Relaxed point defects in YZr4N6 (Cmcm)

Each is one defect in a periodic cell, named by the atoms that it adds and removes. Nearby atoms may have rearranged, and its site needn't be the most stable one. Unless it was free, the lattice is the bulk crystal's, which may come from another functional.

Li in place of one Y atom (LiN60Y9Zr40), relaxed in r2SCAN:
110
Lattice="-8.007 -5.357 0 0 -10.714 0 0 -21.428 16.3619" pbc="T T T"
Zr -6.412 -14.677 0.794
Zr -4.8 -9.336 0.786
Zr -1.595 -9.32 0.794
Zr -3.207 -3.979 0.786
Zr 0 -3.943 0.799
N -4.814 -13.176 1.328
N -1.599 -13.17 1.34
N -6.408 -7.813 1.34
N -3.193 -7.819 1.328
N 0 -7.78 1.265
Zr -6.426 -11.871 2.271
Zr -3.228 -11.875 2.269
Zr 0 -11.761 2.327
Zr -4.779 -6.518 2.269
Zr -1.581 -6.514 2.271
N -6.346 -15.757 2.556
N -3.203 -15.721 2.598
N -4.804 -10.364 2.598
N -1.661 -10.4 2.556
N 0 -4.986 2.607
Y -6.379 -19.835 4.09
N -4.769 -18.182 4.09
Y -4.946 -14.481 4.09
Y -1.628 -14.478 4.09
N -6.418 -12.762 4.09
N -3.238 -12.825 4.09
N 0 -12.799 4.09
Y -3.061 -9.124 4.09
Li 0 -8.697 4.09
N -1.589 -7.405 4.09
N -4.804 -21.078 5.583
N -6.346 -15.757 5.625
N -3.203 -15.721 5.583
N 0 -15.7 5.574
N -1.661 -10.4 5.625
Zr -6.426 -22.585 5.91
Zr -4.779 -17.232 5.912
Zr -1.581 -17.228 5.91
Zr -3.228 -11.875 5.912
Zr 0 -11.761 5.854
N -6.408 -18.527 6.841
N -1.599 -13.17 6.841
N -3.193 -18.533 6.853
N 0 -18.494 6.916
N -4.814 -13.176 6.853
Zr -4.8 -20.05 7.395
Zr -1.595 -20.034 7.387
Zr -6.412 -14.677 7.387
Zr -3.207 -14.693 7.395
Zr 0 -14.657 7.382
N -6.406 -21.41 8.197
N -3.211 -21.425 8.208
N 0 -21.426 8.188
N -4.796 -16.068 8.208
N -1.601 -16.053 8.197
Zr -4.809 -22.832 8.977
Zr -1.605 -22.827 8.958
Zr -6.402 -17.47 8.958
Zr -3.198 -17.475 8.977
Zr 0 -17.471 8.97
N -6.403 -24.331 9.548
N -3.203 -24.33 9.532
N -4.804 -18.973 9.532
N -1.604 -18.974 9.548
N 0 -13.615 9.524
Zr -4.806 -25.651 10.444
Zr -6.407 -20.294 10.445
Zr -3.201 -20.294 10.444
Zr 0 -20.291 10.444
Zr -1.599 -14.937 10.445
N -6.406 -27.158 10.791
N -4.81 -21.798 10.799
N -1.601 -21.801 10.791
N -3.197 -16.441 10.799
N 0 -16.427 10.805
N -6.407 -30.066 12.271
Y -4.805 -28.393 12.271
N -4.799 -24.717 12.271
N -1.6 -24.709 12.271
Y -6.405 -23.038 12.271
Y -3.202 -23.036 12.271
Y 0 -23.031 12.271
N -3.208 -19.36 12.271
N 0 -19.359 12.271
Y -1.602 -17.681 12.271
N -3.197 -27.155 13.744
N 0 -27.141 13.738
N -4.81 -21.798 13.744
N -6.406 -27.158 13.752
N -1.601 -21.801 13.752
Zr -6.407 -31.008 14.098
Zr -3.201 -31.008 14.099
Zr -4.806 -25.651 14.099
Zr -1.599 -25.651 14.098
Zr 0 -20.291 14.098
N -4.804 -29.687 15.011
N -1.604 -29.688 14.995
N -6.403 -24.331 14.995
N -3.203 -24.33 15.011
N 0 -24.329 15.019
Zr -4.809 -33.546 15.566
Zr -6.402 -28.184 15.585
Zr -3.198 -28.189 15.566
Zr 0 -28.185 15.573
Zr -1.605 -22.827 15.585
N -6.406 -32.124 16.346
N -3.211 -32.139 16.335
N -4.796 -26.782 16.335
N -1.601 -26.767 16.346
N 0 -21.426 16.354

Li in place of one Zr atom (LiN60Y10Zr39), relaxed in r2SCAN:
110
Lattice="-8.007 -5.357 0 0 -10.714 0 0 -21.428 16.3619" pbc="T T T"
N -8.005 -16.066 0.003
N -6.403 -10.711 0.008
N -3.2 -10.709 0
N -4.802 -5.352 0
N -1.6 -5.354 0.008
Zr -6.405 -14.669 0.798
Zr -8.005 -9.309 0.796
Zr -4.803 -9.314 0.791
Zr -1.597 -9.312 0.798
Zr -3.2 -3.957 0.791
N -8.005 -13.159 1.343
N -4.802 -13.163 1.346
N -1.598 -13.158 1.343
N -6.404 -7.801 1.343
N -3.201 -7.807 1.346
Zr -8.005 -17.198 2.288
Zr -3.2 -11.853 2.278
Zr -6.403 -11.846 2.274
Zr -4.802 -6.496 2.278
Zr -1.599 -6.489 2.274
N -6.403 -15.699 2.617
N -3.203 -15.698 2.61
N -8.005 -10.338 2.617
N -4.8 -10.341 2.61
N -1.599 -10.342 2.617
Y -6.399 -19.824 4.126
N -8.005 -18.146 4.102
N -4.804 -18.138 4.096
Y -4.804 -14.454 4.102
Y -1.604 -14.468 4.126
N -6.387 -12.766 4.093
N -3.199 -12.782 4.096
Y -3.199 -9.097 4.101
N -1.616 -7.409 4.093
Y -8.005 -14.425 4.175
N -8.005 -21.054 5.586
N -4.782 -21.04 5.562
N -6.4 -15.723 5.58
N -3.22 -15.683 5.562
N -1.603 -10.366 5.58
Zr -8.004 -17.207 5.938
Zr -4.793 -17.176 5.935
Zr -3.209 -11.819 5.935
Zr -6.428 -22.57 5.96
Zr -1.575 -17.213 5.961
N -8.005 -23.965 6.658
N -6.399 -18.532 6.846
N -3.185 -18.514 6.837
N -4.817 -13.157 6.837
N -1.603 -13.175 6.846
Zr -8.005 -20.074 7.439
Zr -4.782 -20.014 7.399
Zr -1.564 -19.989 7.418
Zr -3.22 -14.657 7.398
Zr -6.439 -14.632 7.418
N -3.23 -21.458 8.177
N -6.363 -21.38 8.164
N -8.005 -16.086 8.189
N -4.773 -16.101 8.177
N -1.64 -16.023 8.163
Li -8.005 -22.764 9.031
Zr -4.885 -22.841 8.956
Zr -1.621 -22.834 8.965
Zr -6.381 -17.477 8.965
Zr -3.116 -17.485 8.956
N -6.342 -24.41 9.499
N -3.229 -24.319 9.519
N -1.661 -19.053 9.499
N -8.005 -18.981 9.521
N -4.773 -18.962 9.519
Zr -4.783 -25.671 10.433
Zr -8.004 -25.59 10.38
Zr -6.457 -20.373 10.422
Zr -3.219 -20.315 10.433
Zr -1.547 -15.016 10.422
N -6.399 -27.149 10.778
N -4.831 -21.814 10.788
N -1.603 -21.792 10.778
N -3.171 -16.457 10.788
N -8.005 -21.728 10.888
Y -8.005 -28.387 12.234
N -6.403 -30.063 12.264
Y -4.8 -28.413 12.251
N -8.005 -24.712 12.251
N -4.797 -24.723 12.271
N -1.599 -24.706 12.264
Y -3.203 -23.056 12.252
Y -6.414 -23.032 12.254
N -3.206 -19.366 12.271
Y -1.589 -17.674 12.255
N -6.406 -27.147 13.749
N -1.596 -21.79 13.75
N -8.005 -32.5 13.769
N -3.201 -27.15 13.753
N -4.802 -21.793 13.752
Zr -6.406 -30.991 14.076
Zr -3.201 -31.003 14.088
Zr -8.005 -25.641 14.079
Zr -4.801 -25.647 14.088
Zr -1.596 -25.634 14.077
N -8.005 -29.682 15.024
N -4.801 -29.682 15.017
N -1.598 -29.686 15.017
N -6.405 -24.329 15.018
N -3.201 -24.325 15.017
Zr -8.005 -33.533 15.576
Zr -4.804 -33.534 15.569
Zr -6.405 -28.176 15.572
Zr -3.199 -28.177 15.569
Zr -1.598 -22.819 15.572

Li in place of one N atom (LiN59Y10Zr40), relaxed in r2SCAN:
110
Lattice="-8.007 -5.357 0 0 -10.714 0 0 -21.428 16.3619" pbc="T T T"
Zr -6.404 -14.68 0.781
Zr -8.005 -9.314 0.788
Zr -4.795 -9.322 0.799
Zr -1.598 -9.323 0.78
Zr -3.207 -3.965 0.799
N -8.004 -13.162 1.313
N -4.804 -13.173 1.332
N -1.601 -13.173 1.341
N -6.401 -7.816 1.341
N -3.198 -7.816 1.332
Zr -8.005 -17.224 2.253
Zr -6.406 -11.866 2.256
Zr -3.197 -11.864 2.253
Zr -4.805 -6.507 2.253
Zr -1.596 -6.509 2.256
N -6.405 -15.697 2.598
N -3.197 -15.707 2.604
N -8.005 -10.353 2.601
N -4.805 -10.35 2.604
N -1.597 -10.34 2.599
Y -6.405 -19.834 4.079
N -8.005 -18.146 4.079
N -4.801 -18.148 4.08
Y -8.005 -14.488 4.072
Y -4.806 -14.474 4.083
Y -1.597 -14.476 4.08
N -6.41 -12.789 4.085
N -3.202 -12.791 4.08
Y -3.197 -9.118 4.083
N -1.593 -7.432 4.085
N -4.802 -21.054 5.547
N -3.201 -15.697 5.547
N -8.005 -21.052 5.552
N -6.41 -15.686 5.555
N -1.593 -10.329 5.555
Zr -6.401 -22.556 5.915
Zr -8.005 -17.21 5.908
Zr -4.805 -17.213 5.909
Zr -1.601 -17.198 5.915
Zr -3.198 -11.856 5.909
N -6.396 -18.519 6.816
N -3.2 -18.522 6.818
N -4.803 -13.165 6.818
N -1.607 -13.162 6.816
N -8.005 -23.851 6.873
Zr -8.005 -20.013 7.385
Zr -4.794 -20.017 7.353
Zr -1.606 -20.024 7.383
Zr -6.397 -14.666 7.382
Zr -3.209 -14.661 7.353
N -6.403 -21.418 8.191
N -3.201 -21.419 8.166
N -8.005 -16.066 8.16
N -4.802 -16.062 8.167
N -1.6 -16.061 8.191
Zr -8.005 -22.861 8.886
Zr -1.58 -22.828 8.949
Zr -6.423 -17.471 8.949
Zr -4.803 -22.842 8.967
Zr -3.2 -17.485 8.967
N -6.423 -24.32 9.525
N -3.217 -24.322 9.519
N -8.005 -18.967 9.471
N -4.786 -18.965 9.518
N -1.58 -18.963 9.524
Zr -6.283 -20.261 10.3
Zr -1.72 -14.904 10.3
Zr -4.826 -25.668 10.42
Zr -8.005 -25.625 10.439
Zr -3.177 -20.31 10.421
N -6.414 -27.179 10.789
N -4.77 -21.82 10.79
N -1.589 -21.822 10.789
N -3.233 -16.464 10.79
Li -8.004 -31.371 12.199
N -6.467 -30.191 12.241
Y -8.005 -28.391 12.238
Y -4.839 -28.414 12.246
N -1.536 -24.835 12.241
Y -3.163 -23.057 12.246
N -8.005 -24.707 12.272
N -4.772 -24.743 12.269
Y -6.331 -23.094 12.318
N -3.23 -19.386 12.269
Y -1.672 -17.736 12.317
N -8.004 -32.52 13.689
N -6.408 -27.193 13.732
N -3.218 -27.189 13.749
N -4.784 -21.831 13.749
N -1.594 -21.836 13.732
Zr -3.189 -31.031 14.095
Zr -8.004 -25.663 14.091
Zr -4.813 -25.674 14.095
Zr -6.351 -31.016 14.175
Zr -1.651 -25.659 14.174
N -8.005 -29.712 15.039
N -4.798 -29.709 15.013
N -1.595 -29.696 14.99
N -3.204 -24.352 15.013
N -6.407 -24.338 14.989
Zr -8.004 -33.557 15.546
Zr -4.791 -33.567 15.571
Zr -6.411 -28.199 15.568
Zr -3.211 -28.21 15.571
Zr -1.591 -22.842 15.567
N -6.402 -32.142 16.327
N -8.005 -26.79 16.346
N -1.6 -26.785 16.328
N -3.195 -32.152 16.357
N -4.807 -26.795 16.357
